Relaxed structures: P42/mnm CrO2(100) on Cmcm BaPd(010)

3 cells of CrO2(100) on 2 of BaPd(010), with [010] along [001]; the film is strained by +4.7% and +0.5% in the plane and −2.9% along its normal. The learned potential PET-MAD placed the film on the substrate, for up to three pairs of terminations. DFT then relaxed up to 6 Å on each side of the interface, with the rest of the substrate held and the rest of the film rigid, and the same atoms of each slab alone.

The interface (8 Ba, 18 Cr, 36 O and 8 Pd atoms), relaxed in r2SCAN+rVV10:
70
Lattice="0 4.611 0 -8.7894 0 0 0 0 38.4" pbc="T T F"
Ba -6.592 1.16 7.503
Ba -2.197 1.16 7.503
Pd -4.398 3.467 8.482
Pd -0.003 3.467 8.482
Pd -8.786 1.16 9.983
Pd -4.391 1.16 9.983
Ba -6.594 3.462 10.822
Ba -2.2 3.462 10.822
Ba -4.399 1.144 13.386
Ba -0.003 1.166 13.372
Pd -6.593 3.495 14.168
Pd -2.205 3.493 14.166
Pd -6.763 1.246 15.574
Pd -2.035 1.241 15.569
Ba -4.401 3.384 16.746
Ba -0.005 3.525 17.023
O -7.267 0.865 17.677
O -4.394 0.946 17.731
O -1.519 0.876 17.674
Cr -5.865 1.327 18.977
Cr -2.92 1.331 18.977
Cr -8.787 1.363 19.069
O -4.391 2.381 19.613
O -7.31 2.315 19.67
O -1.472 2.318 19.67
O -8.785 4.418 19.941
O -5.852 4.546 20.073
O -2.928 4.547 20.072
Cr -7.315 3.702 21.068
Cr -4.389 3.71 21.061
Cr -1.466 3.703 21.068
O -8.784 2.83 21.869
O -5.847 2.827 21.869
O -2.935 2.827 21.868
O -7.33 0.536 22.252
O -4.39 0.533 22.269
O -1.452 0.536 22.252
Cr -8.785 1.392 23.166
Cr -5.855 1.394 23.162
Cr -2.925 1.395 23.162
O -7.32 2.295 23.984
O -4.391 2.295 23.984
O -1.461 2.295 23.984
O -8.785 4.6 24.435
O -5.855 4.6 24.435
O -2.926 4.6 24.435
Cr -7.32 3.69 25.28
Cr -4.391 3.69 25.28
Cr -1.461 3.69 25.28
O -8.785 2.78 26.125
O -5.855 2.78 26.125
O -2.926 2.78 26.125
O -7.32 0.474 26.575
O -4.391 0.474 26.575
O -1.461 0.474 26.575
Cr -8.785 1.384 27.42
Cr -5.855 1.384 27.42
Cr -2.926 1.384 27.42
O -7.32 2.295 28.265
O -4.391 2.295 28.265
O -1.461 2.295 28.265
O -8.785 4.6 28.716
O -5.855 4.6 28.716
O -2.926 4.6 28.716
Cr -7.32 3.69 29.561
Cr -4.391 3.69 29.561
Cr -1.461 3.69 29.561
O -8.785 2.78 30.405
O -5.855 2.78 30.405
O -2.926 2.78 30.405

The strained slab of P42/mnm CrO2(100) alone (18 Cr and 36 O atoms), relaxed in r2SCAN+rVV10:
54
Lattice="0 4.611 0 -8.7894 0 0 0 0 25.6" pbc="T T F"
O -7.342 0.625 6.564
O -4.412 0.625 6.564
O -1.483 0.625 6.564
Cr -5.876 1.093 7.523
Cr -2.946 1.093 7.523
Cr -0.017 1.093 7.523
O -7.337 2.192 8.26
O -4.407 2.192 8.26
O -1.477 2.192 8.26
O -5.873 4.406 8.709
O -2.944 4.406 8.709
O -0.014 4.406 8.709
Cr -7.337 3.492 9.627
Cr -4.407 3.492 9.627
Cr -1.477 3.492 9.627
O -5.873 2.625 10.451
O -2.943 2.625 10.451
O -0.013 2.625 10.451
O -7.337 0.317 10.87
O -4.407 0.317 10.87
O -1.477 0.317 10.87
Cr -5.872 1.185 11.749
Cr -2.942 1.185 11.749
Cr -0.012 1.185 11.749
O -7.337 2.088 12.575
O -4.407 2.088 12.575
O -1.477 2.088 12.575
O -5.872 4.393 13.025
O -2.942 4.393 13.025
O -0.012 4.393 13.025
Cr -7.337 3.483 13.87
Cr -4.407 3.483 13.87
Cr -1.477 3.483 13.87
O -5.872 2.573 14.715
O -2.942 2.573 14.715
O -0.012 2.573 14.715
O -7.337 0.268 15.166
O -4.407 0.268 15.166
O -1.477 0.268 15.166
Cr -5.872 1.178 16.011
Cr -2.942 1.178 16.011
Cr -0.012 1.178 16.011
O -7.337 2.088 16.855
O -4.407 2.088 16.855
O -1.477 2.088 16.855
O -5.872 4.393 17.306
O -2.942 4.393 17.306
O -0.012 4.393 17.306
Cr -7.337 3.483 18.151
Cr -4.407 3.483 18.151
Cr -1.477 3.483 18.151
O -5.872 2.573 18.996
O -2.942 2.573 18.996
O -0.012 2.573 18.996
